Relaxed point defects in Sr2CaTi3O9 (P4/mmm)

Each is one defect in a periodic cell, named by the atoms that it adds and removes. Nearby atoms may have rearranged, and its site needn't be the most stable one. Unless it was free, the lattice is the bulk crystal's, which may come from another functional.

Ti in place of one Sr atom (Ca8O72Sr15Ti25, charge +2), loosely relaxed in r2SCAN:
120
Lattice="7.7783 7.7783 0 -7.7783 7.7783 0 0 0 11.6635" pbc="T T T"
O -5.8 6.173 0.043
Ca -7.714 7.758 0.024
Ca -3.695 7.772 0.001
O -5.866 9.419 0.041
O -0.062 13.279 1.725
O -0.06 2.282 1.782
O 2.161 3.822 1.845
O -0.054 5.546 1.796
O -1.716 7.772 1.831
O 6.007 7.776 1.753
O 2.151 11.727 1.837
Ti -1.86 1.94 1.902
O -2.294 3.901 1.909
Ti -1.899 5.796 1.883
Ti -5.792 5.851 1.907
Ti 2.003 5.88 1.911
O 3.82 6.096 1.923
O 1.603 7.774 1.943
O -3.978 9.37 1.949
O 3.813 9.455 1.866
Ti -5.794 9.701 1.911
Ti 1.998 9.68 1.906
Ti -1.898 9.756 1.889
O -0.055 10.004 1.852
O -2.289 11.647 1.906
Ti -1.866 13.622 1.897
O -3.978 6.163 2.002
O -6.47 7.776 2.337
Sr -3.857 3.871 3.847
Sr -0.013 3.886 3.816
O 5.754 5.801 3.83
Sr 3.931 7.79 3.832
O 5.721 9.745 3.829
Sr -0.015 11.693 3.814
O -1.939 5.825 3.873
O 1.885 5.797 3.873
Sr -3.692 7.786 3.878
Sr -0.013 7.785 3.875
O -5.947 9.602 3.903
O -1.96 9.721 3.876
O 1.909 9.752 3.872
Sr -3.851 11.7 3.851
O 1.799 13.724 3.904
Ti -6.887 7.781 4.262
O -0.006 1.41 5.541
O -5.586 7.775 5.648
O -0.004 14.154 5.557
Ti -1.895 1.9 5.759
O -1.694 3.838 5.823
O 1.65 3.865 5.785
O -3.928 5.597 5.845
O 3.856 5.61 5.845
Ti -1.859 5.833 5.837
Ti 1.984 5.855 5.827
Ti 5.886 5.923 5.764
O -0.01 6.035 5.833
O -2.133 7.769 5.84
O 2.118 7.78 5.848
O 5.469 7.775 5.828
O -0.013 9.521 5.834
Ti 1.986 9.712 5.825
Ti -1.862 9.771 5.834
O -3.926 9.962 5.844
O 3.858 9.951 5.848
O -1.698 11.705 5.828
O 1.645 11.689 5.783
Ti 2.009 2.068 5.897
Ti 2.002 13.489 5.902
O -1.842 1.903 7.747
O -1.819 13.647 7.749
O 1.819 1.951 7.753
Sr -3.844 3.852 7.827
Sr 3.939 3.941 7.826
O 1.875 5.75 7.786
O -1.937 5.833 7.786
Sr -3.832 7.786 7.758
Sr -0.008 7.784 7.792
Sr 3.917 7.793 7.791
Sr 7.745 7.786 7.767
O -1.962 9.709 7.782
O 1.897 9.804 7.789
O 1.796 13.597 7.756
Sr -0.01 3.926 7.858
Sr -0.009 11.646 7.858
O -6.187 7.777 9.635
O -2.238 3.886 9.71
Ti 2.019 5.857 9.746
O -3.95 6.112 9.65
O 3.858 6.076 9.658
O 1.653 7.773 9.712
O -3.946 9.428 9.701
O 3.852 9.475 9.714
Ti 2.013 9.703 9.75
O -2.232 11.665 9.71
Ti -1.859 1.966 9.767
Ti -1.895 5.818 9.768
Ti -5.775 5.892 9.792
O -1.716 7.773 9.827
O 6.065 7.776 9.836
Ti -5.778 9.663 9.787
Ti -1.896 9.735 9.762
O -0.045 9.973 9.804
Ti -1.865 13.595 9.77
O -0.022 2.228 9.861
O 2.168 3.845 9.901
O -0.045 5.576 9.859
O 2.162 11.706 9.915
O -0.025 13.332 9.914
Ca 0.25 3.91 11.65
O 5.602 5.79 11.641
O 5.664 9.769 11.642
Ca 0.204 11.599 11.649
Ca -3.751 3.813 11.656
O -2.204 5.795 11.653
O 1.936 5.88 11.66
Ca 0.112 7.761 11.653
Ca 4.114 7.777 11.654
O 1.858 9.664 11.661
O -2.129 9.766 11.652
Ca -3.755 11.727 11.656

Ti in place of one Ca atom (Ca7O72Sr16Ti25, charge +2), loosely relaxed in r2SCAN:
120
Lattice="7.7783 7.7783 0 -7.7783 7.7783 0 0 0 11.6635" pbc="T T T"
O -1.846 5.85 0.004
O 2.013 5.779 -0.001
O -1.946 9.661 0.004
O 2.057 9.741 0.004
O -1.74 13.678 0.049
O -1.816 1.852 0.053
Ti 6.837 7.78 0.403
O 0.006 1.349 1.645
O 5.461 7.763 1.663
O 0.003 14.197 1.7
O 1.557 3.809 1.838
Ti 1.85 1.926 1.866
O -1.563 3.882 1.888
O 3.923 5.431 1.884
O -3.859 5.483 1.895
Ti -2.043 5.872 1.91
Ti 1.844 5.885 1.91
Ti -5.909 5.962 1.87
O 0.019 6.155 1.888
O 2.265 7.747 1.901
O -5.388 7.761 1.867
O -2.261 7.772 1.911
O 0.011 9.375 1.857
Ti -2.041 9.705 1.915
Ti 1.816 9.793 1.907
O -3.864 10.061 1.949
O 3.913 10.102 1.912
O -1.548 11.659 1.876
O 1.561 11.679 1.87
Ti -2.061 2.117 1.976
Ti -2.052 13.438 1.976
O -1.875 1.882 3.836
O 1.855 1.913 3.817
O -1.877 13.65 3.835
O 1.861 13.62 3.816
Sr -0.002 3.931 3.936
Sr 3.801 3.85 3.949
O -1.91 5.821 3.871
O 1.967 5.782 3.855
Sr -3.932 7.795 3.919
Sr -0.032 7.791 3.902
Sr 3.845 7.792 3.893
Sr 7.763 7.786 3.937
O -1.903 9.729 3.875
O 1.957 9.734 3.855
Sr 3.796 11.722 3.932
Sr -0.008 11.65 3.953
O -1.925 3.862 5.837
O 1.952 3.882 5.82
O -3.882 5.83 5.776
Ti -1.98 5.837 5.829
O 0.019 5.84 5.842
Ti 1.919 5.838 5.831
O 3.915 5.825 5.812
O -5.82 7.773 5.817
O 1.977 7.771 5.785
O 5.84 7.775 5.813
O -3.882 9.722 5.8
Ti -1.973 9.727 5.836
O 0.021 9.711 5.825
Ti 1.916 9.721 5.827
O 3.915 9.726 5.826
O -1.925 11.69 5.844
O 1.955 11.661 5.817
O -0.001 1.934 5.853
Ti 1.891 1.939 5.862
Ti 5.802 5.85 5.875
O -1.931 7.777 5.862
Ti 5.809 9.715 5.869
O 0.003 13.615 5.872
Ti 1.902 13.621 5.859
Sr -3.908 3.91 7.767
Sr -0.007 3.895 7.757
O -5.772 5.821 7.764
O -1.941 5.775 7.792
O 1.997 5.858 7.784
O 5.838 5.935 7.841
Sr -3.934 7.772 7.764
Sr -0.01 7.779 7.767
Sr 3.82 7.779 7.753
Sr 7.772 7.777 7.838
O 5.87 9.624 7.84
O -5.82 9.719 7.767
O 1.958 9.681 7.785
O -1.889 9.779 7.789
Sr -3.915 11.639 7.774
Sr 0.001 11.651 7.758
O 2.286 3.9 9.727
O 0.034 5.524 9.746
Ti 1.874 5.817 9.747
Ti -2.006 5.872 9.75
O -5.996 7.771 9.709
O -1.623 7.775 9.736
O -3.828 9.454 9.681
Ti -2.008 9.71 9.75
Ti 1.88 9.767 9.75
O 2.285 11.637 9.717
O 0.055 13.273 9.698
Ti 1.866 1.957 9.77
O 0.056 2.299 9.761
Ti 5.783 5.816 9.778
O -3.834 6.108 9.77
O 3.968 6.189 9.821
O 1.676 7.769 9.826
O 3.964 9.366 9.776
Ti 5.783 9.752 9.781
O 0.033 10.032 9.81
Ti 1.865 13.638 9.763
O -2.215 3.843 9.865
O -2.21 11.709 9.866
O 6.372 7.776 10.139
Ca -0.096 3.948 11.628
O -5.714 5.741 11.636
Ca -4.021 7.823 11.576
Ca 3.569 7.8 11.591
O -5.603 9.738 11.629
Ca -0.06 11.721 11.618
Ca 3.704 3.849 11.659
Ca -0.131 7.8 11.652
Ca 3.714 11.728 11.651

One O vacancy (Ca8O71Sr16Ti24, net moment 1.3 μB), relaxed in r2SCAN:
119
Lattice="7.7783 7.7783 0 -7.7783 7.7783 0 0 15.5566 11.6635" pbc="T T T"
O -2.233 5.788 0.008
O 2.233 5.788 0.008
O -5.545 5.88 0.008
O 5.545 5.88 0.008
O -1.589 9.723 0.007
O 1.589 9.723 0.007
O -1.447 1.945 0.064
O 1.447 1.945 0.064
O 0 5.989 1.677
O -3.93 9.723 1.656
O 3.93 9.723 1.656
O 0 13.456 1.677
Ti -1.944 5.842 1.902
Ti 1.944 5.842 1.902
O -2.014 7.796 1.862
O 2.014 7.796 1.862
Ti -5.702 9.723 1.867
Ti -1.877 9.723 1.902
Ti 1.877 9.723 1.902
Ti 5.702 9.723 1.867
O -6.057 11.634 1.893
O -2.014 11.649 1.862
O 2.014 11.649 1.862
O 6.057 11.634 1.893
Ti -1.944 13.603 1.902
Ti 1.944 13.603 1.902
O -1.721 15.59 1.893
O 1.721 15.59 1.893
O 0 9.723 2.141
O -3.889 13.612 2.094
O 3.889 13.612 2.094
O -1.797 17.501 3.778
O 1.797 17.501 3.778
Sr 0 7.771 3.902
O -2.034 9.723 3.855
O 2.034 9.723 3.855
Sr -3.873 11.704 3.912
Sr 0 11.675 3.902
Sr 3.873 11.704 3.912
O -5.921 13.626 3.865
O -1.857 13.598 3.865
O 1.857 13.598 3.865
O 5.921 13.626 3.865
Sr -3.905 15.52 3.912
Sr 3.905 15.52 3.912
Sr 0 15.519 3.955
Sr 0 19.484 3.955
O -3.859 17.501 5.711
O 3.859 17.501 5.711
O -1.954 11.663 5.842
O 1.954 11.663 5.842
O -3.889 13.612 5.842
Ti -1.924 13.61 5.839
O 0 13.603 5.825
Ti 1.924 13.61 5.839
O 3.889 13.612 5.842
O -5.824 15.561 5.842
O -1.944 15.557 5.826
O 1.944 15.557 5.826
O 5.824 15.561 5.842
Ti -5.801 17.501 5.829
Ti 5.801 17.501 5.829
O -1.944 19.445 5.826
O 1.944 19.445 5.826
Ti -1.924 21.392 5.839
O 0 21.399 5.825
Ti 1.924 21.392 5.839
O 0 9.723 5.866
Ti -1.953 17.501 5.876
Ti 1.953 17.501 5.876
O 0 17.501 5.955
Sr 0 11.661 7.777
O -1.837 13.614 7.807
O 1.837 13.614 7.807
Sr -3.882 15.545 7.785
Sr 3.882 15.545 7.785
Sr 0 15.56 7.794
O -5.645 17.501 7.805
O -2.122 17.501 7.806
O 2.122 17.501 7.806
O 5.645 17.501 7.805
Sr 0 19.442 7.794
Sr -3.882 19.458 7.785
Sr 3.882 19.458 7.785
O -1.837 21.388 7.807
O 1.837 21.388 7.807
Sr 0 23.341 7.777
O 0 17.501 9.474
O 0 25.28 9.506
O -3.889 21.39 9.583
O 3.889 21.39 9.583
Ti -5.828 21.402 9.749
Ti -1.95 21.379 9.749
Ti 1.95 21.379 9.749
Ti 5.828 21.402 9.749
O -1.935 15.565 9.793
O 1.935 15.565 9.793
Ti -1.905 17.501 9.811
Ti 1.905 17.501 9.811
O -5.814 19.447 9.816
O -1.935 19.437 9.793
O 1.935 19.437 9.793
O 5.814 19.447 9.816
O -1.965 23.334 9.816
O 1.965 23.334 9.816
Ti -1.942 25.28 9.766
Ti 1.942 25.28 9.766
O 0 13.591 9.993
O 0 21.411 9.993
O -3.868 17.501 10.105
O 3.868 17.501 10.105
Ca 0 19.52 11.648
Ca -3.971 19.555 11.575
Ca 3.971 19.555 11.575
Ca -3.808 23.226 11.575
Ca 3.808 23.226 11.575
Ca 0 23.366 11.613
Ca 0 27.193 11.613
Ca 0 31.039 11.648

One interstitial H atom (Ca8HO72Sr16Ti24, charge +1), loosely relaxed in r2SCAN:
121
Lattice="7.7783 7.7783 0 -7.7783 7.7783 0 0 0 11.6635" pbc="T T T"
O -1.658 1.911 0.031
O 1.55 1.853 0.038
Ca 3.895 7.647 0.017
Ca -3.828 7.655 0.013
O -1.753 9.743 0.001
H 0.044 1.769 1.117
O -3.881 10.091 1.727
O 3.851 10.101 1.722
O -1.663 3.922 1.836
O 1.618 3.916 1.804
O -0.025 6.178 1.849
O 1.602 11.709 1.828
O -0.025 13.989 1.841
O -3.914 5.542 1.929
O 3.862 5.535 1.903
Ti -1.882 5.79 1.911
Ti 1.981 5.764 1.911
O -5.476 7.824 1.934
O -2.286 7.822 1.897
O 2.26 7.824 1.934
O 5.434 7.823 1.909
Ti -5.667 9.682 1.938
Ti -1.888 9.655 1.913
Ti 1.927 9.663 1.916
Ti 5.67 9.678 1.937
O -1.641 11.712 1.854
Ti -1.88 13.584 1.907
Ti 1.981 13.564 1.912
O -0.012 9.428 2.031
O -0.029 1.674 2.081
O 2.007 2.006 3.84
O 5.743 9.766 3.841
Sr 0.013 3.834 3.864
Sr -3.891 3.895 3.914
O 1.903 5.826 3.864
O -1.94 5.852 3.864
O 5.833 5.854 3.859
Sr -3.859 7.725 3.932
Sr 0.026 7.738 3.926
Sr 3.881 7.721 3.941
O -2.018 9.761 3.863
O 1.99 9.78 3.858
Sr 0.019 11.629 3.889
Sr -3.847 11.669 3.906
O 1.895 13.619 3.866
Sr 0.023 15.525 3.926
O -0.015 1.959 5.822
O -1.975 3.898 5.812
O 1.93 3.895 5.817
Ti -5.813 5.821 5.835
Ti -1.913 5.82 5.832
O -0.014 5.833 5.824
Ti 1.964 5.814 5.838
O 3.874 5.848 5.844
O -3.907 5.851 5.842
O -5.862 7.793 5.83
O -1.954 7.787 5.836
O 1.913 7.786 5.833
O 5.821 7.79 5.825
O -3.904 9.721 5.812
Ti -1.933 9.717 5.837
O -0.015 9.737 5.847
Ti 1.987 9.72 5.848
O 3.876 9.717 5.808
O -1.969 11.678 5.826
O 1.93 11.678 5.823
Ti -1.914 13.601 5.829
O -0.016 13.616 5.816
Ti -1.933 1.941 5.865
Ti -5.79 9.723 5.87
Sr 0.012 0.019 7.747
Sr 0.023 3.905 7.738
Sr 0.029 11.677 7.748
Sr -3.867 3.895 7.789
O -1.933 5.812 7.79
O 1.898 5.795 7.793
Sr -3.866 7.798 7.794
Sr 0.014 7.784 7.76
Sr 3.928 7.791 7.792
O -2.057 9.744 7.792
O -5.764 9.768 7.801
O 2.021 9.76 7.796
O 5.737 9.754 7.78
Sr -3.883 11.669 7.791
O -1.922 13.601 7.789
O 1.883 13.586 7.789
O -0.024 2.256 9.596
O -0.026 10.018 9.626
Ti -5.772 5.811 9.736
Ti -1.901 5.806 9.747
O -3.911 6.113 9.699
O 3.867 6.113 9.714
O -6.145 7.784 9.69
O -1.69 7.79 9.738
O 1.641 7.792 9.695
O 6.106 7.787 9.71
Ti -1.908 13.572 9.735
Ti -1.858 1.928 9.8
O -2.251 3.892 9.828
O -0.026 5.562 9.82
Ti 1.998 5.824 9.753
Ti -5.813 9.677 9.821
Ti -1.871 9.701 9.755
Ti 2.007 9.676 9.773
O -2.252 11.68 9.788
O 2.212 11.676 9.842
O 2.197 3.901 9.9
O 3.877 9.435 9.943
O -0.021 13.335 9.867
O -3.941 9.448 9.974
Ca 0.033 15.324 11.499
Ca 0.056 3.899 11.571
Ca -3.851 3.982 11.644
Ca 0.063 7.748 11.632
Ca 0.05 11.539 11.617
Ca -3.769 11.72 11.642
O -2.077 5.911 11.656
O 5.713 5.93 11.654
O -5.773 5.969 11.656
O 1.957 6.001 11.659
O 1.686 9.668 11.661

One interstitial H atom (Ca8HO72Sr16Ti24, charge -1), loosely relaxed in r2SCAN:
121
Lattice="7.7783 7.7783 0 -7.7783 7.7783 0 0 0 11.6635" pbc="T T T"
O 1.992 2.945 0.002
Ca -0.152 3.989 0.005
Ca 3.87 4.223 0.005
O 1.865 5.737 0.007
O -1.785 5.962 0.011
Ca -3.694 7.734 0.005
Ca -0.075 7.776 0.005
Ca 7.606 7.79 0.006
Ca 3.631 7.876 0.005
H -5.822 8.693 0.009
O 5.714 9.412 0.01
O -1.848 9.489 0.014
O 2.102 9.829 0.009
Ca -0.119 11.754 0.007
Ca 3.717 11.785 0.005
O 1.825 13.485 0.008
O -1.738 13.659 0.008
Ti 1.921 1.971 1.649
O 0.032 2.149 1.705
O -2.185 3.841 1.74
O -3.874 6.056 1.788
O 3.919 6.116 1.766
O 1.665 7.801 1.783
O -3.911 9.413 1.78
O -2.241 11.632 1.774
Ti 1.881 5.795 1.933
Ti -1.981 5.864 1.928
Ti 5.813 5.9 1.93
Ti 5.751 9.717 1.887
Ti -2.007 9.759 1.89
Ti 1.879 9.76 1.918
O -0.002 10.018 1.87
Ti 1.859 13.628 1.926
O -0.002 5.558 1.988
O -6.113 7.713 1.995
O 6.165 7.737 2.029
O -1.701 7.75 2.011
O 3.908 9.415 2.003
O 2.252 11.645 1.967
O 0.002 13.264 1.998
O 2.207 3.951 2.168
Sr -3.961 7.797 3.829
O -1.866 1.988 3.867
Sr 0.062 3.812 3.854
O -1.999 5.744 3.875
O -5.774 5.796 3.895
O 1.985 5.978 3.891
Sr -7.741 7.8 3.916
Sr 0 7.762 3.876
Sr 3.879 7.76 3.899
O -5.838 9.689 3.888
O 1.906 9.682 3.882
O -1.98 9.751 3.862
Sr -3.899 11.641 3.923
Sr -0.005 11.649 3.919
Sr 3.881 11.647 3.876
O -2.002 13.531 3.876
O 0.014 1.781 5.843
Ti -1.935 1.951 5.833
O -1.737 3.876 5.842
O 1.812 3.917 5.841
O -3.872 5.626 5.84
O 3.899 5.681 5.84
Ti -1.968 5.794 5.829
Ti 1.923 5.843 5.837
O 0.002 6.009 5.838
O -5.661 7.749 5.84
O -2.114 7.759 5.844
O 2.133 7.802 5.835
O 5.704 7.769 5.84
O -0.017 9.543 5.839
Ti -5.835 9.701 5.834
Ti -1.969 9.689 5.835
Ti 1.932 9.696 5.838
O -3.878 9.863 5.845
O 3.916 9.875 5.839
O -1.782 11.646 5.845
O 1.792 11.637 5.836
Ti -1.964 13.588 5.836
Ti 1.951 13.591 5.838
O 0.004 13.736 5.836
O -1.87 1.985 7.82
Sr 0.059 3.81 7.819
O -5.776 5.789 7.781
O -1.997 5.75 7.808
O 1.98 5.983 7.784
Sr -7.74 7.799 7.756
Sr -3.963 7.801 7.844
Sr -0.004 7.763 7.797
Sr 3.878 7.763 7.775
O -5.842 9.691 7.805
O -1.974 9.749 7.831
O 1.904 9.683 7.795
Sr -3.895 11.638 7.752
Sr -0.004 11.649 7.758
Sr 3.884 11.647 7.796
O -1.998 13.536 7.804
O 2.209 3.955 9.506
O -0.002 5.554 9.695
Ti 1.881 5.794 9.741
Ti -1.981 5.865 9.737
Ti 5.813 5.901 9.742
O -6.114 7.713 9.68
O 6.17 7.736 9.657
O -1.695 7.75 9.684
O 3.908 9.413 9.683
O 2.254 11.643 9.711
O 0.002 13.261 9.683
Ti 1.86 13.628 9.75
Ti 5.751 9.719 9.783
Ti -2.007 9.761 9.786
Ti 1.88 9.759 9.759
O 0.001 10.021 9.816
O -2.188 3.842 9.946
O -3.872 6.059 9.888
O 3.918 6.12 9.906
O 1.663 7.8 9.895
O -3.908 9.413 9.905
O -2.24 11.634 9.912
Ti 1.921 1.97 10.009
O 0.031 2.153 9.974
